Relaxed structures from a DFT study of Sn on Si's site at the C core of the basal 30° Shockley partial in SiC (P63mc)

They can include metastable forms and reference structures, such as a clean host or a free molecule. Learned potentials proposed many of the starting structures, and made any amorphous part.

The defect in the dipole's cell (C448Si447Sn, charge -2), relaxed in r2SCAN:
896
Lattice="19.1785 -20.1684 -0.681 18.2296 20.1684 0.7312 0 0 12.3107" pbc="T T T"
Sn 11.734 0.243 0.042
Si 20.821 -2.2 0.127
C 15.401 -0.333 0.061
C 17.264 -17.957 0.193
Si 20.831 -17.333 0.197
C 20.902 -5.354 0.239
Si 19.108 -4.729 0.224
C 19.06 -2.836 0.15
C 24.436 -2.8 0.182
Si 15.486 -2.222 0.179
Si 26.21 -2.137 0.195
C 15.548 -15.436 0.286
C 20.881 -15.44 0.251
Si 19.11 -14.809 0.261
C 19.138 -12.914 0.291
C 24.494 -12.918 0.315
Si 15.583 -12.289 0.324
Si 20.923 -12.289 0.291
C 15.593 -10.407 0.322
C 20.932 -10.398 0.301
Si 17.369 -9.773 0.301
Si 22.714 -9.762 0.323
C 17.365 -7.883 0.281
C 22.709 -7.86 0.316
Si 15.583 -7.261 0.297
Si 20.92 -7.244 0.282
C 15.568 -5.381 0.266
Si 13.783 -4.755 0.305
Si 24.476 -4.696 0.276
C 13.745 -2.87 0.256
C 13.804 -12.906 0.364
C 10.257 -10.393 0.429
C 26.286 -10.397 0.384
Si 12.037 -9.772 0.376
Si 28.07 -9.767 0.45
C 12.035 -7.896 0.357
Si 10.256 -7.274 0.419
Si 26.286 -7.211 0.391
C 10.254 -5.409 0.435
C 26.283 -5.298 0.357
C 28.067 -7.853 0.476
Si 8.476 -4.784 0.519
Si 29.896 -4.699 0.543
Si 10.215 -2.298 0.543
C 31.673 -5.349 0.597
C 8.458 -2.93 0.587
C 29.94 -2.801 0.603
C 3.218 -2.842 0.672
Si 5.005 -2.215 0.661
Si 31.753 -2.192 0.69
C 5.069 -0.321 0.751
C 31.877 -0.297 0.838
Si 3.325 0.313 0.776
Si 8.587 0.254 0.785
Si 35.417 0.321 0.84
C 10.119 -0.561 0.921
Si 30.141 0.344 0.91
C 3.416 2.206 0.876
Si 7.029 2.803 0.946
C 8.8 2.152 1.003
C 30.2 2.242 1.025
Si 33.736 2.845 0.962
C 7.071 4.704 0.999
Si 5.293 5.345 0.968
Si 7.107 7.865 1.041
Si 28.479 2.972 1.141
Si 10.689 5.302 1.119
Si 32.015 5.374 1.07
C 10.687 7.222 1.122
C 28.489 4.827 1.163
Si 26.709 5.422 1.24
C 26.708 7.297 1.232
Si 12.471 7.854 1.202
Si 28.487 7.907 1.173
C 12.464 9.758 1.213
Si 24.928 10.404 1.23
C 24.93 12.281 1.228
Si 12.473 12.923 1.247
C 25.001 2.253 1.313
Si 12.51 2.809 1.333
C 12.5 4.71 1.256
C 23.183 4.753 1.319
Si 16.073 5.346 1.318
Si 21.404 5.373 1.338
C 16.053 7.247 1.278
C 21.385 7.265 1.307
Si 17.827 7.875 1.3
Si 23.154 7.899 1.284
C 17.819 9.766 1.291
C 23.15 9.777 1.268
Si 14.249 10.39 1.259
Si 19.597 10.4 1.293
C 14.254 12.293 1.282
C 19.604 12.293 1.303
Si 17.829 12.916 1.31
Si 23.162 12.915 1.275
C 17.852 14.805 1.343
C 23.176 14.795 1.308
Si 16.082 15.438 1.341
Si 21.415 15.436 1.343
Si 25.076 0.353 1.434
C 14.337 2.182 1.406
C 19.712 2.216 1.421
Si 17.918 2.834 1.416
Si 23.225 2.866 1.368
C 17.867 4.726 1.35
C 16.129 17.334 1.402
Si 17.921 17.964 1.421
C 23.349 -0.297 1.521
Si 19.812 0.319 1.525
C 17.994 19.86 1.5
C 18.07 -0.323 1.561
Si 14.498 0.273 1.612
C 19.923 -17.958 1.723
Si 18.162 -17.329 1.741
C 16.403 -2.852 1.72
C 21.737 -2.823 1.689
Si 18.153 -2.212 1.676
Si 23.504 -2.181 1.685
C 18.21 -15.439 1.794
Si 16.443 -14.806 1.824
Si 21.785 -14.811 1.8
C 21.813 -12.912 1.83
Si 18.25 -12.291 1.834
C 18.261 -10.404 1.838
Si 20.039 -9.768 1.837
C 14.706 -7.896 1.846
C 20.034 -7.873 1.822
Si 18.25 -7.254 1.814
C 18.232 -5.369 1.775
C 23.586 -5.334 1.817
Si 16.444 -4.742 1.787
Si 21.785 -4.718 1.771
C 27.209 -2.72 1.814
Si 12.866 -2.279 1.833
C 12.832 -0.434 1.807
C 16.469 -12.915 1.854
Si 12.923 -12.276 1.914
Si 23.603 -12.292 1.852
C 12.929 -10.403 1.906
C 23.608 -10.393 1.869
Si 14.706 -9.778 1.866
Si 25.393 -9.759 1.914
C 25.389 -7.845 1.919
Si 12.925 -7.281 1.884
Si 23.599 -7.23 1.859
C 12.922 -5.416 1.869
Si 27.193 -4.654 1.902
Si 9.365 -9.772 1.976
C 9.363 -7.902 1.965
Si 7.59 -7.276 2.031
Si 28.966 -7.224 2.033
Si 11.143 -4.804 1.973
C 11.132 -2.954 2.025
C 7.592 -5.411 2.063
C 28.977 -5.317 2.05
Si 5.837 -4.747 2.119
Si 29.052 -2.159 2.143
Si 32.582 -4.722 2.16
C 5.852 -2.86 2.186
C 32.63 -2.825 2.228
Si 2.348 -2.206 2.223
Si 7.634 -2.241 2.152
Si 34.43 -2.201 2.268
C 2.412 -0.311 2.299
C 7.66 -0.349 2.3
Si 0.663 0.319 2.319
Si 5.948 0.298 2.326
Si 27.636 0.551 2.346
C 34.515 -0.306 2.367
Si 32.759 0.329 2.403
Si 4.328 2.829 2.437
C 29.274 -0.293 2.455
C 6.091 2.192 2.455
C 32.841 2.219 2.496
C 4.38 4.723 2.491
Si 9.765 2.715 2.609
Si 31.09 2.861 2.566
C 9.786 4.649 2.624
C 31.122 4.749 2.615
Si 7.996 5.309 2.559
C 8.004 7.227 2.584
C 27.62 2.369 2.704
Si 29.368 5.419 2.694
C 29.375 7.293 2.704
Si 9.791 7.849 2.651
C 9.786 9.759 2.678
Si 11.569 10.393 2.743
Si 25.852 2.919 2.823
C 25.827 4.791 2.797
Si 13.394 5.333 2.793
Si 24.054 5.398 2.843
C 13.377 7.239 2.757
C 18.722 7.256 2.845
C 24.043 7.282 2.82
Si 15.154 7.866 2.806
Si 20.493 7.885 2.844
Si 25.817 7.906 2.778
C 15.145 9.762 2.804
C 20.487 9.771 2.83
C 25.815 9.776 2.762
Si 16.926 10.395 2.828
Si 22.263 10.405 2.812
C 11.57 12.303 2.771
C 16.932 12.292 2.844
C 22.268 12.292 2.816
Si 15.154 12.915 2.831
Si 20.498 12.917 2.843
C 11.595 2.116 2.857
C 22.362 2.23 2.925
Si 15.234 2.815 2.932
Si 20.58 2.847 2.945
C 15.193 4.713 2.857
C 20.53 4.736 2.888
Si 18.745 5.36 2.882
C 15.178 14.808 2.863
C 20.516 14.803 2.876
Si 18.751 15.437 2.892
C 18.791 17.331 2.95
C 26.058 -0.247 2.988
Si 22.452 0.335 3.04
C 17.047 2.205 2.965
C 15.462 -0.341 3.138
C 20.712 -0.312 3.084
Si 17.178 0.307 3.089
C 19.062 -2.837 3.229
Si 20.821 -2.2 3.206
Si 11.744 0.192 3.22
C 17.263 -17.957 3.27
Si 20.826 -17.33 3.276
C 20.878 -15.439 3.329
Si 19.108 -14.808 3.339
C 15.581 -5.393 3.345
C 20.903 -5.355 3.317
Si 19.109 -4.731 3.303
C 13.784 -2.908 3.348
C 24.453 -2.787 3.258
Si 15.512 -2.23 3.258
Si 26.238 -2.117 3.278
C 15.549 -15.435 3.363
C 13.805 -12.907 3.442
C 19.137 -12.913 3.369
C 24.496 -12.921 3.392
Si 15.584 -12.291 3.402
Si 20.923 -12.289 3.37
C 15.595 -10.411 3.4
C 20.932 -10.398 3.38
Si 17.371 -9.776 3.379
Si 22.714 -9.763 3.401
C 12.036 -7.906 3.435
C 17.37 -7.887 3.359
C 22.708 -7.862 3.394
Si 15.59 -7.27 3.374
Si 20.921 -7.245 3.36
C 26.285 -5.298 3.433
Si 13.799 -4.78 3.39
Si 24.482 -4.69 3.353
C 10.256 -10.394 3.508
C 26.287 -10.401 3.461
Si 12.037 -9.779 3.453
Si 28.07 -9.768 3.527
Si 10.251 -7.298 3.496
Si 26.286 -7.211 3.467
C 10.247 -5.444 3.511
C 28.068 -7.853 3.553
Si 8.481 -4.789 3.595
Si 29.895 -4.7 3.625
Si 10.244 -2.327 3.599
C 31.673 -5.35 3.675
C 8.473 -2.919 3.661
C 29.936 -2.803 3.693
Si 4.987 -2.216 3.74
C 3.207 -2.845 3.75
Si 31.748 -2.187 3.775
C 5.027 -0.322 3.834
C 31.858 -0.293 3.934
Si 8.57 0.245 3.867
Si 3.299 0.315 3.857
Si 35.417 0.321 3.917
Si 30.101 0.352 4.005
C 3.409 2.208 3.956
Si 7.028 2.797 4.027
Si 33.736 2.846 4.039
Si 5.296 5.342 4.045
C 8.802 2.134 4.087
C 30.203 2.24 4.109
C 7.076 4.697 4.077
Si 32.016 5.374 4.147
Si 7.11 7.859 4.118
C 10.202 -0.523 4.179
Si 28.474 2.928 4.228
C 28.485 4.802 4.245
Si 10.697 5.289 4.19
C 10.69 7.213 4.197
C 12.501 4.68 4.313
Si 26.711 5.416 4.318
C 26.708 7.293 4.31
Si 12.472 7.853 4.278
Si 28.486 7.906 4.252
C 12.464 9.757 4.291
C 23.149 9.776 4.345
Si 14.248 10.389 4.337
Si 24.927 10.401 4.309
C 24.928 12.278 4.309
Si 12.473 12.923 4.325
C 25.001 2.262 4.388
Si 12.528 2.769 4.39
Si 23.226 2.867 4.443
C 17.869 4.726 4.429
C 23.183 4.754 4.396
Si 16.076 5.345 4.395
Si 21.404 5.373 4.415
C 16.054 7.246 4.355
C 21.384 7.265 4.385
Si 17.828 7.875 4.378
Si 23.153 7.898 4.361
C 17.819 9.766 4.369
Si 19.597 10.4 4.371
C 14.253 12.292 4.359
C 19.604 12.293 4.381
Si 17.829 12.916 4.388
Si 23.16 12.912 4.353
C 17.852 14.805 4.421
C 23.171 14.791 4.386
Si 16.082 15.438 4.418
Si 21.41 15.433 4.421
Si 25.116 0.37 4.495
C 14.361 2.182 4.475
C 19.714 2.216 4.499
Si 17.92 2.834 4.494
C 16.129 17.333 4.479
Si 17.92 17.964 4.499
C 18.078 -0.323 4.648
C 23.37 -0.288 4.582
Si 14.534 0.28 4.635
Si 19.816 0.319 4.609
C 17.993 19.86 4.577
C 12.842 -0.382 4.712
C 19.92 -17.958 4.802
Si 18.16 -17.329 4.819
Si 21.788 -4.717 4.848
C 16.412 -2.854 4.804
C 21.742 -2.821 4.764
Si 18.16 -2.212 4.758
Si 23.51 -2.174 4.757
C 18.209 -15.439 4.873
Si 16.442 -14.806 4.903
Si 21.786 -14.811 4.878
C 16.468 -12.915 4.933
C 21.814 -12.912 4.907
Si 18.25 -12.291 4.913
Si 23.605 -12.295 4.93
C 18.261 -10.405 4.917
C 23.609 -10.395 4.947
Si 14.708 -9.782 4.944
Si 20.039 -9.769 4.916
C 14.71 -7.903 4.923
C 20.035 -7.874 4.901
Si 18.251 -7.256 4.892
Si 23.6 -7.23 4.935
C 12.933 -5.437 4.945
C 18.235 -5.37 4.855
C 23.587 -5.335 4.891
Si 16.448 -4.744 4.867
C 27.2 -2.73 4.895
Si 12.881 -2.271 4.871
Si 12.923 -12.277 4.992
C 12.93 -10.404 4.985
Si 25.394 -9.76 4.99
C 9.362 -7.905 5.049
C 25.39 -7.846 4.996
Si 12.931 -7.295 4.962
Si 11.157 -4.843 5.027
Si 27.19 -4.657 4.98
C 11.171 -3.019 5.036
Si 9.364 -9.775 5.058
Si 7.59 -7.274 5.11
Si 28.966 -7.225 5.11
C 7.592 -5.405 5.138
C 28.974 -5.32 5.129
Si 5.833 -4.75 5.194
Si 32.584 -4.724 5.237
Si 7.612 -2.244 5.221
Si 29.023 -2.148 5.222
C 5.841 -2.866 5.257
C 32.635 -2.828 5.304
Si 2.344 -2.207 5.303
Si 34.432 -2.201 5.345
C 7.608 -0.356 5.341
C 2.403 -0.312 5.383
C 34.522 -0.306 5.443
Si 0.657 0.319 5.401
Si 5.921 0.298 5.393
C 29.162 -0.263 5.516
Si 32.772 0.331 5.472
C 6.09 2.189 5.533
Si 4.327 2.83 5.516
C 32.845 2.22 5.574
Si 31.094 2.863 5.641
C 4.381 4.723 5.568
Si 8.003 5.304 5.637
Si 9.795 2.72 5.683
C 9.795 4.648 5.699
C 31.124 4.75 5.692
C 8.007 7.223 5.662
Si 9.793 7.846 5.727
C 27.591 2.373 5.778
Si 29.37 5.421 5.764
C 13.375 7.231 5.829
C 29.376 7.294 5.779
C 9.786 9.757 5.755
C 25.814 9.775 5.84
Si 11.569 10.393 5.82
C 11.569 12.302 5.848
C 10.243 -0.527 5.923
C 11.642 2.147 5.93
Si 25.838 2.929 5.898
C 15.193 4.712 5.933
C 25.821 4.797 5.877
Si 13.391 5.321 5.862
Si 24.05 5.401 5.921
C 18.723 7.256 5.923
C 24.041 7.283 5.898
Si 15.153 7.863 5.882
Si 20.494 7.885 5.922
Si 25.816 7.904 5.855
C 15.144 9.759 5.881
C 20.487 9.771 5.908
Si 16.926 10.393 5.905
Si 22.263 10.405 5.89
C 16.932 12.291 5.921
C 22.268 12.291 5.895
Si 15.154 12.915 5.908
Si 20.497 12.917 5.922
C 15.179 14.807 5.941
C 25.951 -0.284 6.045
C 17.047 2.205 6.043
C 22.366 2.23 6.004
Si 15.239 2.815 6.009
Si 20.582 2.847 6.024
C 20.531 4.736 5.966
Si 18.746 5.36 5.961
C 20.515 14.802 5.955
Si 18.749 15.437 5.97
C 18.788 17.33 6.029
Si 22.466 0.336 6.111
Si 27.591 0.555 6.141
C 15.43 -0.338 6.207
C 20.724 -0.312 6.161
Si 11.883 0.244 6.16
Si 17.163 0.306 6.165
C 17.262 -17.957 6.35
C 19.067 -2.837 6.309
C 24.436 -2.8 6.337
Si 15.506 -2.226 6.332
Si 20.826 -2.2 6.284
Si 26.21 -2.137 6.35
Si 20.828 -17.331 6.354
C 15.548 -15.436 6.442
C 20.88 -15.44 6.406
Si 19.109 -14.809 6.417
C 19.138 -12.914 6.447
Si 20.924 -12.29 6.447
C 17.368 -7.885 6.438
Si 20.922 -7.245 6.438
C 15.575 -5.387 6.422
C 20.905 -5.355 6.395
Si 19.112 -4.731 6.381
Si 24.476 -4.696 6.431
C 13.768 -2.882 6.412
C 13.804 -12.907 6.521
C 24.499 -12.925 6.47
Si 15.583 -12.29 6.481
C 15.594 -10.41 6.48
C 20.932 -10.398 6.458
C 26.287 -10.402 6.538
Si 12.036 -9.778 6.533
Si 17.37 -9.775 6.457
Si 22.714 -9.763 6.478
C 12.034 -7.905 6.513
C 22.709 -7.861 6.471
Si 15.587 -7.266 6.452
Si 26.286 -7.211 6.546
C 26.283 -5.298 6.512
Si 13.791 -4.766 6.461
Si 10.268 -2.323 6.517
C 10.256 -10.395 6.587
Si 28.071 -9.768 6.604
C 28.067 -7.853 6.63
Si 10.253 -7.288 6.577
C 10.251 -5.429 6.583
Si 8.486 -4.777 6.666
Si 29.896 -4.699 6.698
C 8.49 -2.904 6.715
C 31.673 -5.35 6.752
C 3.21 -2.844 6.828
C 29.94 -2.801 6.758
Si 4.992 -2.216 6.818
Si 31.753 -2.192 6.846
Si 8.675 0.223 6.812
C 5.033 -0.324 6.911
Si 3.304 0.314 6.938
C 31.877 -0.297 6.993
Si 35.414 0.321 6.998
C 3.411 2.207 7.034
Si 30.141 0.344 7.066
Si 7.051 2.777 7.1
Si 33.735 2.845 7.118
Si 5.303 5.335 7.122
C 8.845 2.111 7.151
C 30.2 2.242 7.181
C 7.087 4.685 7.153
Si 32.015 5.374 7.226
Si 7.112 7.858 7.195
Si 28.479 2.972 7.297
C 28.489 4.826 7.319
Si 10.698 5.292 7.271
C 10.69 7.215 7.275
Si 28.486 7.905 7.33
C 12.503 4.693 7.393
Si 26.709 5.421 7.396
C 16.053 7.246 7.432
C 26.707 7.296 7.388
Si 12.472 7.853 7.352
Si 23.153 7.899 7.44
C 12.464 9.757 7.366
C 17.819 9.766 7.447
C 23.15 9.777 7.424
Si 14.249 10.389 7.414
Si 19.597 10.4 7.449
Si 24.928 10.403 7.388
C 14.253 12.292 7.437
C 24.929 12.281 7.387
Si 12.473 12.923 7.402
Si 23.161 12.913 7.432
C 25.001 2.253 7.469
Si 12.534 2.789 7.476
Si 23.225 2.866 7.524
C 17.867 4.726 7.506
C 23.183 4.753 7.476
Si 16.075 5.345 7.472
Si 21.404 5.373 7.495
C 21.384 7.265 7.463
Si 17.827 7.875 7.455
C 19.603 12.293 7.459
Si 17.829 12.916 7.466
C 17.851 14.805 7.499
C 23.173 14.792 7.465
Si 16.081 15.438 7.497
Si 21.411 15.434 7.499
Si 25.077 0.353 7.591
C 14.358 2.189 7.553
C 19.713 2.216 7.576
Si 17.918 2.834 7.572
C 16.128 17.334 7.559
Si 17.919 17.964 7.579
C 12.749 -0.359 7.744
C 18.075 -0.323 7.717
C 23.35 -0.297 7.679
Si 14.489 0.288 7.707
Si 19.815 0.319 7.682
C 17.99 19.859 7.66
C 21.739 -2.823 7.847
Si 18.157 -2.211 7.833
Si 23.505 -2.181 7.841
C 19.923 -17.958 7.879
Si 18.162 -17.329 7.897
C 18.233 -5.369 7.932
Si 16.445 -4.742 7.943
Si 21.786 -4.718 7.928
C 16.407 -2.852 7.877
Si 12.849 -2.244 7.933
C 18.21 -15.44 7.95
Si 16.443 -14.806 7.981
Si 21.789 -14.814 7.954
C 16.469 -12.915 8.011
C 21.815 -12.914 7.984
Si 18.25 -12.291 7.991
Si 23.605 -12.295 8.006
C 18.261 -10.404 7.995
C 23.609 -10.395 8.023
Si 14.704 -9.775 8.022
Si 20.039 -9.768 7.993
C 14.702 -7.892 8
C 20.034 -7.873 7.978
Si 12.919 -7.275 8.037
Si 18.25 -7.254 7.97
Si 23.6 -7.23 8.015
C 12.911 -5.407 8.016
C 23.586 -5.334 7.972
C 27.209 -2.72 7.97
Si 12.923 -12.275 8.071
C 12.928 -10.401 8.064
Si 9.366 -9.768 8.136
Si 25.394 -9.759 8.067
C 9.365 -7.895 8.128
C 25.389 -7.846 8.073
Si 11.136 -4.771 8.095
Si 27.193 -4.654 8.057
C 11.116 -2.898 8.086
Si 7.593 -7.267 8.186
Si 28.966 -7.224 8.187
C 7.599 -5.397 8.213
C 28.977 -5.317 8.205
Si 5.841 -4.743 8.27
Si 32.582 -4.722 8.316
C 5.864 -2.858 8.329
Si 7.652 -2.234 8.293
Si 29.052 -2.159 8.299
C 32.63 -2.825 8.384
Si 2.349 -2.206 8.381
Si 34.429 -2.201 8.425
C 7.718 -0.351 8.365
Si 5.985 0.29 8.44
C 2.411 -0.312 8.463
C 34.514 -0.306 8.525
Si 0.662 0.319 8.48
Si 27.637 0.551 8.502
C 29.274 -0.293 8.61
Si 32.759 0.329 8.559
C 6.107 2.184 8.604
Si 4.338 2.823 8.589
C 4.385 4.718 8.644
C 32.841 2.219 8.652
Si 31.09 2.861 8.722
Si 8.003 5.305 8.715
C 8.006 7.225 8.739
Si 9.797 2.713 8.766
C 9.793 4.651 8.775
C 31.122 4.749 8.771
Si 9.792 7.85 8.804
C 9.786 9.76 8.831
C 27.62 2.369 8.86
Si 13.393 5.339 8.937
Si 29.368 5.419 8.85
C 13.377 7.242 8.905
C 29.376 7.294 8.861
Si 25.818 7.906 8.934
C 25.816 9.778 8.918
Si 11.569 10.393 8.897
C 11.57 12.303 8.926
C 11.641 2.163 9.007
Si 25.852 2.919 8.979
C 15.191 4.715 9.011
C 20.529 4.736 9.044
C 25.827 4.791 8.953
Si 18.743 5.359 9.039
Si 24.054 5.399 8.999
C 18.721 7.255 9.001
C 24.043 7.283 8.976
Si 15.154 7.867 8.959
Si 20.493 7.885 9
C 15.145 9.762 8.959
C 20.486 9.771 8.986
Si 16.926 10.395 8.983
Si 22.263 10.406 8.968
C 16.932 12.292 8.999
C 22.268 12.292 8.973
Si 15.153 12.915 8.986
Si 20.497 12.917 8.999
C 15.177 14.808 9.019
C 20.516 14.803 9.033
Si 18.751 15.437 9.048
C 26.058 -0.247 9.144
C 17.043 2.206 9.12
C 22.36 2.23 9.082
Si 15.235 2.818 9.09
Si 20.578 2.847 9.102
C 18.792 17.331 9.107
C 20.709 -0.312 9.242
Si 17.16 0.307 9.229
Si 22.451 0.335 9.198
C 15.428 -0.336 9.259
Si 11.814 0.25 9.251
C 17.263 -17.957 9.426
Si 20.833 -17.334 9.43
C 19.059 -2.836 9.387
C 24.453 -2.787 9.414
Si 15.493 -2.226 9.401
Si 20.819 -2.199 9.363
Si 26.239 -2.117 9.434
C 15.549 -15.436 9.519
C 20.882 -15.441 9.483
Si 19.111 -14.81 9.494
C 19.138 -12.914 9.524
C 24.495 -12.92 9.547
Si 20.924 -12.29 9.524
C 20.932 -10.398 9.535
Si 17.37 -9.773 9.534
C 17.366 -7.883 9.515
C 22.708 -7.862 9.549
Si 15.584 -7.263 9.529
Si 20.92 -7.244 9.515
C 15.571 -5.385 9.498
C 20.901 -5.355 9.473
Si 13.786 -4.763 9.53
Si 19.108 -4.73 9.459
Si 24.482 -4.689 9.508
C 13.755 -2.891 9.466
C 13.805 -12.906 9.598
Si 15.584 -12.288 9.558
C 15.593 -10.406 9.557
C 26.286 -10.398 9.615
Si 12.036 -9.77 9.61
Si 22.714 -9.763 9.555
C 12.034 -7.892 9.59
Si 26.287 -7.211 9.622
C 26.285 -5.298 9.588
C 10.238 -0.459 9.579
C 10.257 -10.391 9.664
Si 28.071 -9.767 9.681
C 28.068 -7.852 9.708
Si 10.257 -7.266 9.651
C 10.257 -5.397 9.659
Si 8.487 -4.763 9.748
Si 10.245 -2.244 9.669
C 31.672 -5.35 9.83
Si 29.894 -4.7 9.781
C 8.485 -2.897 9.806
C 29.936 -2.803 9.849
C 3.22 -2.841 9.904
Si 5.009 -2.215 9.891
Si 31.747 -2.187 9.931
C 5.076 -0.322 9.974
Si 3.329 0.312 10.007
Si 8.668 0.254 9.952
C 31.857 -0.294 10.09
Si 35.418 0.321 10.074
C 3.419 2.204 10.108
Si 30.101 0.352 10.161
C 8.819 2.151 10.236
Si 7.043 2.795 10.177
Si 33.736 2.846 10.195
C 7.076 4.7 10.23
Si 5.298 5.341 10.198
C 30.203 2.24 10.265
Si 10.691 5.305 10.346
Si 32.016 5.374 10.303
Si 7.108 7.864 10.271
Si 28.474 2.929 10.384
C 28.485 4.802 10.4
C 10.687 7.224 10.352
Si 12.472 7.854 10.432
Si 28.487 7.909 10.407
C 12.465 9.758 10.445
C 25 2.262 10.543
Si 12.526 2.829 10.537
C 12.504 4.722 10.463
Si 26.711 5.417 10.474
C 16.051 7.246 10.511
C 21.384 7.266 10.54
C 26.709 7.295 10.466
Si 17.826 7.875 10.533
Si 23.154 7.899 10.517
C 17.818 9.766 10.524
C 23.15 9.777 10.501
Si 14.249 10.39 10.492
Si 19.597 10.4 10.526
Si 24.928 10.405 10.464
C 14.253 12.293 10.515
C 19.604 12.293 10.537
C 24.93 12.283 10.462
Si 12.473 12.923 10.48
Si 17.829 12.916 10.544
Si 23.162 12.916 10.508
C 23.177 14.796 10.54
C 14.35 2.193 10.636
Si 23.225 2.867 10.599
C 17.865 4.725 10.585
C 23.183 4.755 10.552
Si 16.071 5.345 10.552
Si 21.404 5.374 10.571
C 17.852 14.805 10.577
Si 16.082 15.438 10.574
Si 21.415 15.436 10.576
C 16.13 17.333 10.635
C 12.86 -0.418 10.706
C 23.369 -0.289 10.738
Si 25.116 0.37 10.651
C 19.708 2.215 10.656
Si 17.914 2.832 10.652
Si 17.921 17.964 10.655
C 17.994 19.859 10.736
C 18.054 -0.322 10.799
Si 14.522 0.287 10.777
Si 19.802 0.319 10.762
C 21.741 -2.821 10.92
Si 18.146 -2.21 10.911
Si 23.509 -2.174 10.913
C 19.925 -17.959 10.956
Si 18.163 -17.33 10.974
C 18.211 -15.44 11.027
Si 21.788 -14.813 11.032
Si 18.248 -7.253 11.047
C 18.228 -5.367 11.009
C 23.587 -5.334 11.046
Si 16.438 -4.739 11.021
Si 21.787 -4.716 11.004
C 16.392 -2.847 10.955
Si 12.856 -2.259 11.001
Si 16.444 -14.806 11.058
C 16.469 -12.915 11.088
C 21.814 -12.913 11.062
Si 12.923 -12.273 11.147
Si 18.25 -12.291 11.068
Si 23.604 -12.292 11.084
C 12.928 -10.399 11.14
C 18.26 -10.404 11.072
C 23.609 -10.393 11.101
Si 14.704 -9.772 11.1
Si 20.039 -9.768 11.07
Si 25.394 -9.758 11.145
C 14.701 -7.889 11.078
C 20.033 -7.873 11.056
Si 12.919 -7.266 11.116
Si 23.6 -7.23 11.091
C 12.911 -5.396 11.097
Si 27.19 -4.658 11.136
C 27.2 -2.731 11.051
Si 9.367 -9.765 11.211
C 9.367 -7.89 11.2
C 25.39 -7.845 11.151
Si 11.133 -4.756 11.192
C 11.107 -2.889 11.218
Si 7.592 -7.268 11.261
Si 28.966 -7.225 11.266
C 7.597 -5.402 11.289
C 28.974 -5.32 11.284
Si 5.842 -4.742 11.349
Si 32.584 -4.724 11.392
C 5.863 -2.856 11.412
Si 7.651 -2.232 11.38
Si 29.023 -2.148 11.378
C 32.635 -2.828 11.459
Si 2.355 -2.206 11.456
Si 34.432 -2.201 11.5
C 2.423 -0.311 11.533
C 7.708 -0.343 11.481
Si 5.985 0.296 11.532
C 34.522 -0.306 11.599
Si 0.669 0.318 11.554
Si 32.771 0.33 11.628
C 29.161 -0.263 11.671
C 6.101 2.191 11.683
C 32.845 2.22 11.729
Si 4.336 2.826 11.667
C 4.383 4.722 11.722
Si 9.752 2.776 11.84
Si 31.094 2.863 11.796
C 31.124 4.75 11.847
Si 7.987 5.327 11.792
C 7.998 7.239 11.817
C 27.591 2.373 11.933
C 9.768 4.691 11.855
Si 29.37 5.422 11.919
C 29.377 7.296 11.934
Si 9.789 7.852 11.883
C 9.786 9.761 11.91
C 25.822 4.798 12.032
Si 13.388 5.332 12.024
C 13.374 7.238 11.989
Si 15.152 7.865 12.039
Si 25.818 7.908 12.01
C 15.144 9.761 12.037
C 25.817 9.78 11.994
Si 11.569 10.393 11.976
Si 22.264 10.406 12.045
C 11.57 12.303 12.004
C 22.269 12.293 12.049
C 11.589 2.347 12.066
Si 25.838 2.93 12.053
C 15.187 4.713 12.093
C 20.53 4.736 12.121
Si 18.744 5.359 12.116
Si 24.051 5.402 12.076
C 18.722 7.256 12.079
C 24.042 7.285 12.053
Si 20.493 7.885 12.077
C 20.487 9.771 12.063
Si 16.926 10.394 12.061
C 16.932 12.292 12.077
Si 15.154 12.915 12.064
Si 20.498 12.918 12.076
C 15.179 14.807 12.096
C 20.518 14.804 12.109
Si 18.752 15.438 12.125
C 25.951 -0.284 12.2
C 17.038 2.205 12.202
C 22.364 2.23 12.158
Si 15.227 2.813 12.173
Si 20.58 2.847 12.179
C 18.794 17.332 12.184
C 20.717 -0.312 12.313
Si 17.144 0.307 12.324
Si 22.462 0.336 12.264
Si 27.591 0.555 12.296
